Relaxed surfaces of Zr3TaN2 (Cmcm)

Miller indices refer to the conventional cell with roughly a = 7.7 Å, b = 7.4 Å, c = 6.5 Å. A slab's termination, or an adsorbate's site, needn't be the most stable one. Unless it was free, the lattice is the bulk crystal's, which may come from another functional.

A (101) slab (16 N, 8 Ta and 24 Zr atoms), relaxed in RPBE:
48
Lattice="7.4602 0 0 0 10.1201 0 0 0 24.9796" pbc="T T F"
N 7.316 0.025 7.908
N 3.851 0.977 8.62
Zr 7.346 3.81 8.597
N 7.356 5.996 8.586
Zr 3.794 8.82 8.616
Zr 1.571 0.99 8.764
Zr 2.16 6.065 8.804
Zr 3.809 3.272 8.932
Zr 7.454 8.259 8.89
Ta 5.963 0.995 8.955
Ta 5.297 6.094 9.031
N 0.028 2.051 10.003
N 3.712 7.137 10.024
Zr 3.701 0.865 11.044
Zr 0.024 5.952 11.043
Ta 1.498 3.169 11.189
N 3.647 3.176 11.17
Zr 5.903 3.191 11.239
N 0.092 8.249 11.18
Ta 2.221 8.231 11.203
Zr 5.311 8.261 11.227
Zr 0.035 0.39 11.545
Zr 3.7 5.437 11.49
N 0.009 4.215 12.476
N 3.739 9.285 12.504
Zr 3.765 2.99 13.434
Zr 7.43 8.062 13.49
Zr 2.173 0.188 13.741
Ta 5.228 0.21 13.791
N 7.377 0.204 13.81
Zr 1.581 5.238 13.752
N 3.822 5.251 13.799
Ta 5.951 5.268 13.776
Zr 7.431 2.514 13.936
Zr 3.754 7.547 13.937
N 3.758 1.328 14.977
N 7.442 6.363 14.956
Ta 1.567 7.406 15.949
Zr 0.079 0.107 16.048
Ta 2.233 2.385 16.024
Zr 3.724 5.241 16.09
Zr 5.301 2.39 16.216
Zr 5.89 7.435 16.175
N 0.121 2.403 16.36
Zr 0.064 4.68 16.363
N 3.626 7.504 16.393
Zr 3.616 9.69 16.383
N 3.586 3.354 17.072

A (101) slab with H added as an adsorbate (1 H, 16 N, 8 Ta and 24 Zr atoms), relaxed in RPBE with the first 25 atoms held:
49
Lattice="7.4602 0 0 0 10.1201 0 0 0 24.9796" pbc="T T F"
N 7.316 0.025 6.658
Zr 7.346 3.81 7.347
N 7.356 5.996 7.336
N 3.851 0.977 7.37
Zr 3.794 8.82 7.366
Zr 1.571 0.99 7.514
Zr 2.16 6.065 7.554
Zr 7.454 8.259 7.64
Ta 5.963 0.995 7.705
Zr 3.809 3.272 7.682
Ta 5.297 6.094 7.781
N 0.028 2.051 8.753
N 3.712 7.137 8.774
Zr 3.701 0.865 9.794
Zr 0.024 5.952 9.793
Ta 1.498 3.169 9.939
N 3.647 3.176 9.92
N 0.092 8.249 9.93
Zr 5.903 3.191 9.989
Ta 2.221 8.231 9.953
Zr 5.311 8.261 9.977
Zr 3.7 5.437 10.24
Zr 0.035 0.39 10.295
N 0.009 4.215 11.226
N 3.739 9.285 11.254
Zr 3.782 2.992 12.187
Zr 7.448 8.065 12.239
Zr 2.171 0.215 12.472
Ta 5.228 0.205 12.55
Zr 1.575 5.223 12.504
N 3.819 5.253 12.55
Ta 5.948 5.285 12.515
N 7.375 0.209 12.568
Zr 7.41 2.518 12.692
Zr 3.725 7.547 12.683
N 3.758 1.32 13.739
N 7.443 6.358 13.713
Ta 1.538 7.404 14.725
Zr 0.138 0.107 14.807
Ta 2.224 2.397 14.761
Zr 3.714 5.238 14.834
Zr 5.859 7.466 14.877
Zr 5.284 2.337 15.004
N 0.104 2.405 15.108
Zr 0.036 4.676 15.115
N 3.646 7.482 15.129
Zr 3.548 9.682 15.154
N 3.595 3.349 15.822
H 1.606 9.04 15.83

A (101) slab with H added as an adsorbate (1 H, 16 N, 8 Ta and 24 Zr atoms), relaxed in RPBE with the first 25 atoms held:
49
Lattice="7.4602 0 0 0 10.1201 0 0 0 24.9796" pbc="T T F"
N 7.316 0.025 6.658
Zr 7.346 3.81 7.347
N 7.356 5.996 7.336
N 3.851 0.977 7.37
Zr 3.794 8.82 7.366
Zr 1.571 0.99 7.514
Zr 2.16 6.065 7.554
Zr 7.454 8.259 7.64
Ta 5.963 0.995 7.705
Zr 3.809 3.272 7.682
Ta 5.297 6.094 7.781
N 0.028 2.051 8.753
N 3.712 7.137 8.774
Zr 3.701 0.865 9.794
Zr 0.024 5.952 9.793
Ta 1.498 3.169 9.939
N 3.647 3.176 9.92
N 0.092 8.249 9.93
Zr 5.903 3.191 9.989
Ta 2.221 8.231 9.953
Zr 5.311 8.261 9.977
Zr 3.7 5.437 10.24
Zr 0.035 0.39 10.295
N 0.009 4.215 11.226
N 3.739 9.285 11.254
Zr 3.766 2.988 12.187
Zr 7.442 8.064 12.236
Zr 2.172 0.186 12.484
Ta 5.231 0.199 12.534
Zr 1.578 5.244 12.51
N 3.82 5.243 12.55
Ta 5.947 5.275 12.527
N 7.378 0.209 12.559
Zr 7.427 2.517 12.686
Zr 3.743 7.543 12.679
N 3.757 1.321 13.725
N 7.435 6.363 13.72
Ta 1.565 7.395 14.742
Zr 0.094 0.093 14.807
Ta 2.229 2.364 14.775
Zr 3.716 5.21 14.839
Zr 5.872 7.445 14.927
Zr 5.29 2.354 14.978
N 0.11 2.385 15.101
Zr 0.047 4.662 15.11
N 3.636 7.473 15.111
Zr 3.616 9.683 15.123
N 3.586 3.329 15.832
H 0.156 8.326 15.774

A (101) slab with H added as an adsorbate (1 H, 16 N, 8 Ta and 24 Zr atoms), relaxed in RPBE with the first 25 atoms held:
49
Lattice="7.4602 0 0 0 10.1201 0 0 0 24.9796" pbc="T T F"
N 7.316 0.025 6.658
Zr 7.346 3.81 7.347
N 7.356 5.996 7.336
N 3.851 0.977 7.37
Zr 3.794 8.82 7.366
Zr 1.571 0.99 7.514
Zr 2.16 6.065 7.554
Zr 7.454 8.259 7.64
Ta 5.963 0.995 7.705
Zr 3.809 3.272 7.682
Ta 5.297 6.094 7.781
N 0.028 2.051 8.753
N 3.712 7.137 8.774
Zr 3.701 0.865 9.794
Zr 0.024 5.952 9.793
Ta 1.498 3.169 9.939
N 3.647 3.176 9.92
N 0.092 8.249 9.93
Zr 5.903 3.191 9.989
Ta 2.221 8.231 9.953
Zr 5.311 8.261 9.977
Zr 3.7 5.437 10.24
Zr 0.035 0.39 10.295
N 0.009 4.215 11.226
N 3.739 9.285 11.254
Zr 3.786 2.994 12.19
Zr 7.448 8.061 12.243
Zr 2.165 0.217 12.472
Ta 5.22 0.194 12.55
Zr 1.582 5.224 12.506
Ta 5.957 5.277 12.514
N 7.368 0.204 12.559
N 3.827 5.251 12.564
Zr 7.394 2.513 12.689
Zr 3.732 7.545 12.686
N 3.736 1.328 13.729
N 7.439 6.367 13.715
Ta 1.565 7.385 14.729
Zr 0.105 0.101 14.796
Ta 2.204 2.4 14.751
Zr 3.721 5.235 14.85
Zr 5.869 7.467 14.896
Zr 5.253 2.324 15.019
N 0.068 2.409 15.097
Zr 0.032 4.667 15.101
N 3.649 7.501 15.136
Zr 3.56 9.684 15.131
N 3.567 3.334 15.834
H 1.555 5.858 15.933

A (112) slab (16 N, 8 Ta and 24 Zr atoms), relaxed in RPBE:
48
Lattice="5.3705 0 0 0.3778 12.567 0 0 0 25.0492" pbc="T T F"
Zr 1.706 4.443 7.772
Zr 1.15 7.589 7.805
Zr 1.842 10.776 7.774
Ta 0.941 1.413 7.95
N 2.524 0.177 8.271
N 5.314 3.311 8.302
N 2.87 6.338 8.309
N 5.524 9.55 8.302
Zr 3.581 2.119 9.088
Ta 4.476 5.226 9.132
Zr 3.788 8.378 9.083
Zr 4.627 11.578 9.052
Zr 1.52 0.024 10.417
Zr 0.937 3.13 10.442
Zr 1.739 6.305 10.41
Ta 1.142 9.491 10.372
N 5.36 5.085 11.128
N 2.74 8.264 11.099
N 5.526 11.352 11.12
N 2.667 1.894 11.173
Ta 4.23 0.653 11.929
Zr 3.64 3.837 11.89
Zr 4.435 7.015 11.876
Zr 3.823 10.113 11.891
Ta 0.952 4.957 13.121
Zr 1.541 1.773 13.16
Zr 1.737 8.064 13.158
Zr 1.124 11.162 13.173
N 5.192 0.525 13.921
N 2.514 3.717 13.876
N 5.403 6.825 13.929
N 2.819 9.913 13.95
Zr 4.244 2.48 14.607
Zr 3.661 5.586 14.632
Zr 3.821 11.872 14.639
Ta 4.417 8.686 14.678
Ta 0.706 0.384 15.917
Zr 1.601 3.491 15.961
Zr 0.933 6.599 15.998
Zr 1.771 9.799 15.966
N 5.238 2.299 16.747
N 5.406 8.627 16.748
N 2.689 11.839 16.74
N 2.658 5.434 16.778
Ta 4.241 4.197 17.1
Zr 4.409 10.588 17.244
Zr 3.475 1.167 17.277
Zr 3.717 7.402 17.275

A (112) slab with H added as an adsorbate (1 H, 32 N, 16 Ta and 48 Zr atoms), relaxed in RPBE with the first 48 atoms held:
97
Lattice="10.7409 0 0 0.3778 12.567 0 0 0 25.0492" pbc="T T F"
Zr 1.706 4.443 6.522
Zr 7.077 4.443 6.522
Zr 1.842 10.776 6.524
Zr 7.213 10.776 6.524
Zr 1.15 7.589 6.555
Zr 6.521 7.589 6.555
Ta 0.941 1.413 6.7
Ta 6.311 1.413 6.7
N 2.524 0.177 7.021
N 7.894 0.177 7.021
N 5.314 3.311 7.052
N 10.684 3.311 7.052
N 2.87 6.338 7.059
N 8.241 6.338 7.059
N 5.524 9.55 7.052
N 10.894 9.55 7.052
Zr 3.581 2.119 7.838
Zr 8.951 2.119 7.838
Zr 3.788 8.378 7.833
Zr 9.158 8.378 7.833
Zr 4.627 11.578 7.802
Zr 9.997 11.578 7.802
Ta 4.476 5.226 7.882
Ta 9.846 5.226 7.882
Ta 1.142 9.491 9.122
Ta 6.513 9.491 9.122
Zr 1.52 0.024 9.167
Zr 6.891 0.024 9.167
Zr 0.937 3.13 9.192
Zr 6.308 3.13 9.192
Zr 1.739 6.305 9.16
Zr 7.109 6.305 9.16
N 2.74 8.264 9.849
N 8.11 8.264 9.849
N 2.667 1.894 9.923
N 8.038 1.894 9.923
N 5.36 5.085 9.878
N 10.73 5.085 9.878
N 5.526 11.352 9.87
N 10.897 11.352 9.87
Zr 3.64 3.837 10.64
Zr 9.011 3.837 10.64
Zr 4.435 7.015 10.626
Zr 9.805 7.015 10.626
Zr 3.823 10.113 10.641
Zr 9.193 10.113 10.641
Ta 4.23 0.653 10.679
Ta 9.6 0.653 10.679
Zr 1.54 1.774 11.908
Zr 6.912 1.778 11.906
Ta 0.953 4.957 11.871
Ta 6.321 4.959 11.87
Zr 1.73 8.068 11.909
Zr 7.105 8.068 11.907
Zr 1.13 11.165 11.919
Zr 6.499 11.167 11.922
N 2.514 3.715 12.624
N 7.882 3.72 12.626
N 5.195 0.53 12.666
N 10.566 0.526 12.667
N 5.402 6.83 12.682
N 10.77 6.825 12.679
N 2.812 9.917 12.709
N 8.192 9.914 12.699
Zr 4.243 2.479 13.359
Zr 9.611 2.48 13.357
Zr 3.664 5.581 13.383
Zr 9.028 5.588 13.382
Ta 4.406 8.689 13.434
Ta 9.79 8.686 13.434
Zr 3.829 11.873 13.399
Zr 9.199 11.868 13.388
Ta 0.71 0.384 14.661
Ta 6.096 0.401 14.659
Zr 1.601 3.49 14.709
Zr 6.973 3.496 14.711
Zr 0.924 6.588 14.745
Zr 1.774 9.782 14.742
Zr 7.131 9.808 14.718
Zr 6.293 6.603 14.755
N 5.246 2.296 15.495
N 10.615 2.302 15.492
N 2.665 5.423 15.526
N 8.022 5.432 15.531
N 5.399 8.625 15.48
N 10.756 8.617 15.494
N 2.687 11.839 15.477
N 8.065 11.846 15.479
Ta 9.611 4.2 15.847
Ta 4.245 4.185 15.856
Zr 3.486 1.151 16.025
Zr 8.859 1.165 16.027
Zr 3.668 7.402 16.01
Zr 9.074 7.397 16.025
Zr 4.387 10.564 16
Zr 9.772 10.583 15.995
H 2.926 9.238 16.701

A (112) slab with H added as an adsorbate (1 H, 32 N, 16 Ta and 48 Zr atoms), relaxed in RPBE with the first 48 atoms held:
97
Lattice="10.7409 0 0 0.3778 12.567 0 0 0 25.0492" pbc="T T F"
Zr 1.706 4.443 6.522
Zr 7.077 4.443 6.522
Zr 1.842 10.776 6.524
Zr 7.213 10.776 6.524
Zr 1.15 7.589 6.555
Zr 6.521 7.589 6.555
Ta 0.941 1.413 6.7
Ta 6.311 1.413 6.7
N 2.524 0.177 7.021
N 7.894 0.177 7.021
N 5.314 3.311 7.052
N 10.684 3.311 7.052
N 2.87 6.338 7.059
N 8.241 6.338 7.059
N 5.524 9.55 7.052
N 10.894 9.55 7.052
Zr 3.581 2.119 7.838
Zr 8.951 2.119 7.838
Zr 3.788 8.378 7.833
Zr 9.158 8.378 7.833
Zr 4.627 11.578 7.802
Zr 9.997 11.578 7.802
Ta 4.476 5.226 7.882
Ta 9.846 5.226 7.882
Ta 1.142 9.491 9.122
Ta 6.513 9.491 9.122
Zr 1.52 0.024 9.167
Zr 6.891 0.024 9.167
Zr 0.937 3.13 9.192
Zr 6.308 3.13 9.192
Zr 1.739 6.305 9.16
Zr 7.109 6.305 9.16
N 2.74 8.264 9.849
N 8.11 8.264 9.849
N 2.667 1.894 9.923
N 8.038 1.894 9.923
N 5.36 5.085 9.878
N 10.73 5.085 9.878
N 5.526 11.352 9.87
N 10.897 11.352 9.87
Zr 3.64 3.837 10.64
Zr 9.011 3.837 10.64
Zr 4.435 7.015 10.626
Zr 9.805 7.015 10.626
Zr 3.823 10.113 10.641
Zr 9.193 10.113 10.641
Ta 4.23 0.653 10.679
Ta 9.6 0.653 10.679
Zr 1.537 1.774 11.908
Zr 6.911 1.771 11.91
Ta 0.955 4.96 11.867
Ta 6.319 4.96 11.873
Zr 1.736 8.064 11.907
Zr 7.105 8.069 11.902
Zr 1.122 11.161 11.925
Zr 6.494 11.165 11.921
N 2.514 3.722 12.625
N 7.883 3.716 12.625
N 5.181 0.528 12.681
N 10.564 0.524 12.671
N 5.405 6.824 12.674
N 10.78 6.823 12.681
N 2.819 9.908 12.703
N 8.189 9.914 12.698
Zr 4.242 2.49 13.366
Zr 9.611 2.476 13.355
Zr 3.662 5.586 13.388
Zr 9.041 5.583 13.381
Ta 4.413 8.673 13.433
Ta 9.787 8.684 13.43
Zr 3.814 11.865 13.391
Zr 9.192 11.872 13.387
Ta 0.712 0.385 14.672
Ta 6.065 0.372 14.666
Zr 1.591 3.482 14.7
Zr 6.954 3.512 14.71
Zr 0.943 6.597 14.75
Zr 6.322 6.616 14.733
Zr 1.77 9.796 14.72
Zr 7.142 9.8 14.713
N 5.266 2.253 15.458
N 10.597 2.301 15.492
N 2.672 5.402 15.523
N 8.024 5.441 15.526
N 5.41 8.622 15.496
N 10.776 8.63 15.492
N 2.699 11.832 15.497
N 8.055 11.835 15.489
Ta 9.6 4.197 15.845
Ta 4.193 4.097 15.925
Zr 8.839 1.166 16.024
Zr 3.735 7.358 16.024
Zr 9.094 7.401 16.025
Zr 4.413 10.575 15.999
Zr 9.779 10.592 15.991
Zr 3.461 1.165 16.071
H 3.504 2.903 17.283

A (112) slab with H added as an adsorbate (1 H, 32 N, 16 Ta and 48 Zr atoms), relaxed in RPBE with the first 48 atoms held:
97
Lattice="10.7409 0 0 0.3778 12.567 0 0 0 25.0492" pbc="T T F"
Zr 1.706 4.443 6.522
Zr 7.077 4.443 6.522
Zr 1.842 10.776 6.524
Zr 7.213 10.776 6.524
Zr 1.15 7.589 6.555
Zr 6.521 7.589 6.555
Ta 0.941 1.413 6.7
Ta 6.311 1.413 6.7
N 2.524 0.177 7.021
N 7.894 0.177 7.021
N 5.314 3.311 7.052
N 10.684 3.311 7.052
N 2.87 6.338 7.059
N 8.241 6.338 7.059
N 5.524 9.55 7.052
N 10.894 9.55 7.052
Zr 3.581 2.119 7.838
Zr 8.951 2.119 7.838
Zr 3.788 8.378 7.833
Zr 9.158 8.378 7.833
Zr 4.627 11.578 7.802
Zr 9.997 11.578 7.802
Ta 4.476 5.226 7.882
Ta 9.846 5.226 7.882
Ta 1.142 9.491 9.122
Ta 6.513 9.491 9.122
Zr 1.52 0.024 9.167
Zr 6.891 0.024 9.167
Zr 0.937 3.13 9.192
Zr 6.308 3.13 9.192
Zr 1.739 6.305 9.16
Zr 7.109 6.305 9.16
N 2.74 8.264 9.849
N 8.11 8.264 9.849
N 2.667 1.894 9.923
N 8.038 1.894 9.923
N 5.36 5.085 9.878
N 10.73 5.085 9.878
N 5.526 11.352 9.87
N 10.897 11.352 9.87
Zr 3.64 3.837 10.64
Zr 9.011 3.837 10.64
Zr 4.435 7.015 10.626
Zr 9.805 7.015 10.626
Zr 3.823 10.113 10.641
Zr 9.193 10.113 10.641
Ta 4.23 0.653 10.679
Ta 9.6 0.653 10.679
Zr 1.534 1.782 11.903
Zr 6.906 1.779 11.907
Ta 0.952 4.961 11.869
Ta 6.326 4.961 11.869
Zr 1.734 8.069 11.905
Zr 7.106 8.063 11.908
Zr 1.136 11.169 11.914
Zr 6.501 11.16 11.919
N 2.51 3.72 12.623
N 7.88 3.718 12.629
N 5.199 0.524 12.669
N 10.56 0.532 12.658
N 5.403 6.827 12.679
N 10.773 6.824 12.677
N 2.817 9.914 12.699
N 8.198 9.913 12.718
Zr 4.231 2.471 13.361
Zr 9.591 2.468 13.377
Zr 3.665 5.585 13.384
Zr 9.039 5.573 13.399
Ta 4.411 8.684 13.43
Ta 9.784 8.669 13.428
Zr 3.832 11.866 13.39
Zr 9.209 11.871 13.403
Ta 0.735 0.395 14.632
Ta 6.099 0.403 14.669
Zr 1.589 3.499 14.704
Zr 6.951 3.5 14.719
Zr 0.935 6.613 14.74
Zr 1.745 9.809 14.712
Zr 7.136 9.788 14.722
Zr 6.303 6.599 14.753
N 8.038 11.804 15.433
N 5.235 2.303 15.494
N 10.614 2.276 15.488
N 2.641 5.437 15.523
N 8.028 5.419 15.534
N 5.393 8.624 15.494
N 10.751 8.644 15.5
N 2.689 11.843 15.482
Ta 4.225 4.196 15.849
Ta 9.587 4.138 15.868
Zr 3.483 1.167 16.035
Zr 3.703 7.404 16.022
Zr 9.079 7.395 16.018
Zr 4.394 10.585 15.994
Zr 8.91 1.052 16.087
Zr 9.766 10.603 16.096
H 9.8 12.159 17.465

A (100) slab (24 N, 12 Ta and 36 Zr atoms), relaxed in r2SCAN with the first 28 atoms held:
72
Lattice="6.4914 0 0 0 14.7982 0 0 0 26.504" pbc="T T F"
Zr 0 3.7 11.335
Zr 3.246 3.7 11.335
Zr 0 11.099 11.335
Zr 3.246 11.099 11.335
Zr 0 0 11.998
Zr 3.246 0 11.998
Zr 0 7.399 11.998
Zr 3.246 7.399 11.998
N 4.869 0.085 13.584
Zr 1.623 2.157 13.584
Ta 4.869 2.223 13.584
N 0 3.7 13.584
N 3.246 3.7 13.584
Ta 1.623 5.176 13.584
Zr 4.869 5.242 13.584
N 1.623 7.314 13.584
N 4.869 7.484 13.584
Zr 1.623 9.557 13.584
Ta 4.869 9.622 13.584
N 0 11.099 13.584
N 3.246 11.099 13.584
Ta 1.623 12.576 13.584
Zr 4.869 12.641 13.584
N 1.623 14.713 13.584
Zr 0 0 15.169
Zr 3.246 0 15.169
Zr 0 7.399 15.169
Zr 3.246 7.399 15.169
Zr 3.248 14.763 7.697
Zr 6.489 14.763 7.697
Zr 0.011 3.567 8.271
Zr 3.235 3.567 8.271
Zr 3.257 11.239 8.26
Zr 6.48 11.239 8.26
Zr 1.623 5.89 9.637
N 0 7.4 9.617
N 3.246 7.4 9.617
Zr 4.869 8.913 9.642
N 1.623 3.608 9.727
N 4.869 3.759 9.704
N 1.623 11.04 9.7
N 4.869 11.193 9.721
N 0.001 0.001 9.812
N 3.245 0.001 9.812
Ta 1.623 1.477 9.826
Zr 4.869 1.539 9.84
Ta 4.869 5.929 9.786
Ta 1.623 8.874 9.786
Ta 4.869 13.318 9.837
Zr 1.623 13.254 9.859
Zr 0 3.705 15.846
Zr 3.246 3.705 15.846
Zr 0.002 11.108 15.801
Zr 3.244 11.108 15.801
Ta 1.623 8.951 17.176
Ta 4.869 13.263 17.187
N 1.623 10.962 17.323
N 4.869 11.254 17.321
Ta 1.623 1.387 17.362
N 1.623 3.638 17.415
N 4.869 3.777 17.413
Ta 4.869 6.023 17.365
Zr 4.869 9.064 17.368
Zr 1.623 13.15 17.386
Zr 4.869 1.429 17.534
Zr 1.623 5.985 17.535
N 3.248 7.562 17.549
N 6.489 7.562 17.549
N 0.002 14.653 17.559
N 3.243 14.653 17.559
Zr 0 3.71 18.836
Zr 3.246 3.71 18.836

A (100) slab (12 N, 6 Ta and 18 Zr atoms), relaxed in r2SCAN with the first 12 atoms held:
36
Lattice="6.4914 0 0 0 7.3991 0 0 0 24.9182" pbc="T T F"
Zr 0 3.7 11.335
Zr 3.246 3.7 11.335
Zr 0 0 11.998
Zr 3.246 0 11.998
N 4.869 0.085 13.584
Zr 1.623 2.157 13.584
Ta 4.869 2.223 13.584
N 0 3.7 13.584
N 3.246 3.7 13.584
Ta 1.623 5.176 13.584
Zr 4.869 5.242 13.584
N 1.623 7.314 13.584
Zr 0 0 7.682
Zr 3.246 0 7.682
Zr 0 3.7 8.212
Zr 3.246 3.7 8.212
N 1.623 3.617 9.665
N 4.869 3.782 9.665
N 0 0 9.807
N 3.246 0 9.807
Ta 1.623 1.502 9.763
Zr 4.869 1.557 9.788
Zr 1.623 5.842 9.788
Ta 4.869 5.898 9.763
Zr 0 0 15.18
Zr 3.246 0 15.18
Zr 0 3.7 15.852
Zr 3.246 3.7 15.852
Ta 1.623 1.447 17.243
Ta 4.869 5.952 17.243
N 1.623 3.506 17.298
N 4.869 3.893 17.298
Zr 4.869 1.582 17.418
Zr 1.623 5.817 17.418
N 0 0 17.591
N 3.246 0 17.591

A (101) slab (20 N, 10 Ta and 30 Zr atoms), relaxed in r2SCAN:
60
Lattice="7.3991 0 0 0 10.0477 0 0 0 27.387" pbc="T T F"
N 0.142 2.13 7.945
Zr 3.651 0.813 8.593
N 3.582 3.076 8.613
Zr 0.12 5.882 8.584
N 0.113 8.047 8.586
Zr 5.837 3.11 8.733
Zr 5.252 8.116 8.783
Zr 7.395 0.244 8.879
Zr 3.616 5.358 8.94
Ta 1.498 3.098 8.956
Ta 2.155 8.166 9.003
N 7.376 4.148 9.983
N 3.72 9.192 9.995
Zr 3.74 2.963 11.029
Zr 7.386 8 11.015
Ta 5.189 0.218 11.181
N 7.3 0.229 11.164
Zr 2.129 0.258 11.185
Zr 1.55 5.245 11.241
Ta 5.916 5.25 11.172
N 3.79 5.25 11.167
Zr 3.724 7.495 11.445
Zr 7.348 2.478 11.494
N 3.687 1.256 12.463
N 7.393 6.279 12.457
Zr 7.39 0.041 13.457
Zr 3.702 5.073 13.478
N 0.074 2.315 13.694
Ta 2.211 2.315 13.694
Zr 5.23 2.315 13.694
Ta 1.491 7.339 13.694
N 3.611 7.339 13.694
Zr 5.849 7.339 13.694
Zr 7.39 4.589 13.93
Zr 3.702 9.606 13.909
N 3.687 3.374 14.924
N 7.393 8.399 14.93
Zr 7.348 2.152 15.893
Zr 3.724 7.183 15.942
Zr 1.55 9.433 16.146
Zr 2.129 4.372 16.202
Ta 5.189 4.413 16.206
N 7.3 4.402 16.223
N 3.79 9.428 16.22
Ta 5.916 9.428 16.215
Zr 3.74 1.667 16.358
Zr 7.386 6.678 16.372
N 7.376 0.483 17.404
N 3.72 5.486 17.392
Ta 1.498 1.533 18.431
Ta 2.155 6.512 18.384
Zr 3.616 9.321 18.447
Zr 7.395 4.387 18.508
Zr 5.252 6.562 18.604
Zr 5.837 1.52 18.654
N 3.582 1.554 18.774
Zr 3.651 3.817 18.794
N 0.113 6.631 18.801
Zr 0.12 8.796 18.803
N 0.142 2.501 19.442

A (010) slab (12 N, 6 Ta and 18 Zr atoms), relaxed in r2SCAN:
36
Lattice="6.4914 0 0 0 7.6694 0 0 0 25.4834" pbc="T T F"
Zr 4.869 0 7.564
Ta 1.623 0 7.803
N 4.869 3.835 8.926
N 3.259 0 9.033
N 6.478 0 9.033
Zr 0.003 2.297 9.036
Zr 3.243 2.297 9.036
Zr 0.003 5.372 9.036
Zr 3.243 5.372 9.036
N 1.623 3.835 9.054
Ta 4.869 0 10.486
Zr 1.623 0 10.611
Zr 4.869 3.835 11.22
Ta 1.623 3.835 11.268
N 4.869 0 12.635
Zr 0 1.583 12.742
Zr 3.246 1.583 12.742
N 0 3.835 12.742
N 3.246 3.835 12.742
Zr 0 6.086 12.742
Zr 3.246 6.086 12.742
N 1.623 0 12.848
Ta 4.869 3.835 14.215
Zr 1.623 3.835 14.264
Zr 4.869 0 14.873
Ta 1.623 0 14.997
Zr 3.248 2.297 16.447
Zr 6.489 2.297 16.447
N 4.869 3.835 16.429
Zr 3.248 5.372 16.447
Zr 6.489 5.372 16.447
N 0.013 0 16.451
N 3.232 0 16.451
N 1.623 3.835 16.557
Ta 4.869 0 17.681
Zr 1.623 0 17.919

A (111) slab (12 N, 6 Ta and 18 Zr atoms), relaxed in r2SCAN with the first 12 atoms held:
36
Lattice="5.3284 0 0 0.1911 8.396 0 0 0 26.6708" pbc="T T F"
Zr 1.427 2.632 11.617
N 2.628 4.546 11.842
Zr 3.71 6.538 11.973
Ta 1.025 8.109 12.617
N 5.137 1.642 12.824
Ta 4.112 3.57 13.032
Zr 1.427 5.141 13.675
N 2.51 7.133 13.806
Zr 3.519 0.651 14.031
Zr 0.88 2.192 14.712
N 5.137 4.151 14.883
Zr 4.067 6.11 15.054
Zr 1.678 6.015 7.708
Zr 3.64 1.378 7.893
N 2.949 7.78 7.882
N 5.289 5.035 8.627
Ta 0.915 3.186 8.741
Ta 4.374 6.916 9.023
Zr 1.346 0.121 9.488
N 2.504 2.097 9.6
Zr 3.617 4.083 9.763
Zr 1.063 5.567 10.653
N 5.329 7.557 10.815
Zr 4.051 1.121 10.919
Zr 1.4 7.621 15.743
N 2.401 1.153 15.917
Zr 3.534 3.147 16.059
Ta 0.795 4.688 16.822
N 5.118 6.665 17.007
Ta 3.847 0.217 17.154
Zr 1.273 1.818 17.704
N 2.34 3.735 17.969
Zr 3.42 5.614 18.002
N 5.009 0.81 18.826
Zr 0.791 7.292 18.787
Zr 3.858 2.551 19.043

A (310) slab (20 N, 10 Ta and 30 Zr atoms), relaxed in r2SCAN with the first 22 atoms held:
60
Lattice="6.4914 0 0 0 11.7424 0 0 0 27.0258" pbc="T T F"
Zr 0 1.77 11.387
Zr 3.246 1.77 11.387
Zr 1.623 8.04 11.6
Ta 4.869 8.102 11.579
N 1.623 5.921 12.333
N 4.869 6.082 12.277
Ta 1.623 3.901 13.031
Zr 4.869 3.962 13.009
Zr 0 10.232 13.222
Zr 3.246 10.232 13.222
N 0 2.505 13.513
N 3.246 2.505 13.513
Zr 0 6.519 13.804
Zr 3.246 6.519 13.804
Zr 1.623 1.047 14.017
Ta 4.869 1.109 13.995
N 1.623 10.67 14.749
N 4.869 10.831 14.693
Ta 1.623 8.65 15.447
Zr 4.869 8.711 15.426
Zr 0 3.239 15.639
Zr 3.246 3.239 15.639
N 1.623 8.105 8.008
Zr 4.869 6.328 8.418
Zr 0.003 0.707 8.519
Zr 3.243 0.707 8.519
N 3.257 4.862 8.543
N 6.48 4.862 8.543
Ta 1.623 6.246 8.486
Zr 0.014 9.088 8.887
Zr 3.232 9.088 8.887
Zr 1.623 3.338 9.038
Ta 4.869 3.421 9.186
N 4.869 1.337 9.829
N 1.623 1.202 9.888
Ta 1.623 10.934 10.684
Zr 4.869 10.993 10.721
Zr 0.001 5.4 10.851
Zr 3.245 5.4 10.851
N 3.248 9.485 11.084
N 6.489 9.485 11.084
N 0.003 7.266 15.941
N 3.243 7.266 15.941
Zr -0.001 11.352 16.175
Zr 3.246 11.352 16.175
Zr 1.623 5.759 16.304
Ta 4.869 5.818 16.342
N 4.869 3.807 17.138
N 1.623 3.672 17.197
Ta 1.623 1.588 17.84
Zr 4.869 1.671 17.988
Zr 3.259 7.664 18.139
Zr 6.478 7.664 18.139
N 0.012 0.147 18.483
N 3.234 0.147 18.483
Zr 3.248 4.302 18.507
Zr 6.489 4.302 18.507
Ta 4.869 10.505 18.54
Zr 1.623 10.424 18.608
N 4.869 8.646 19.018

A (112) slab (16 N, 8 Ta and 24 Zr atoms), relaxed in r2SCAN:
48
Lattice="5.3284 0 0 0.3821 12.4723 0 0 0 24.9793" pbc="T T F"
Zr 1.7 4.41 7.766
Zr 1.134 7.536 7.805
Zr 1.835 10.7 7.77
Ta 0.928 1.409 7.947
N 2.493 0.183 8.28
N 5.278 3.291 8.311
N 2.847 6.295 8.316
N 5.485 9.483 8.308
Zr 4.596 11.499 9.039
Zr 3.547 2.111 9.076
Ta 4.445 5.192 9.119
Zr 3.755 8.322 9.069
Zr 1.498 0.032 10.397
Zr 0.924 3.111 10.427
Zr 1.726 6.264 10.394
Ta 1.136 9.426 10.352
N 2.643 1.888 11.148
N 5.315 5.057 11.101
N 2.721 8.211 11.073
N 5.483 11.274 11.094
Zr 4.404 6.974 11.847
Ta 4.189 0.659 11.9
Zr 3.61 3.819 11.856
Zr 3.795 10.047 11.861
Zr 1.527 1.769 13.123
Ta 0.948 4.929 13.079
Zr 1.724 8.013 13.118
Zr 1.115 11.087 13.132
N 2.494 3.701 13.831
N 5.151 0.532 13.878
N 5.365 6.787 13.885
N 2.798 9.849 13.907
Zr 4.213 2.478 14.552
Zr 3.639 5.556 14.582
Ta 4.383 8.635 14.627
Zr 3.794 11.797 14.585
Ta 0.693 0.397 15.861
Zr 1.59 3.477 15.904
Zr 0.924 6.562 15.94
Zr 1.765 9.739 15.91
N 5.188 2.298 16.669
N 2.644 5.405 16.699
N 5.362 8.578 16.671
N 2.672 11.766 16.663
Ta 4.209 4.18 17.033
Zr 3.437 1.178 17.213
Zr 3.684 7.361 17.209
Zr 4.385 10.525 17.174
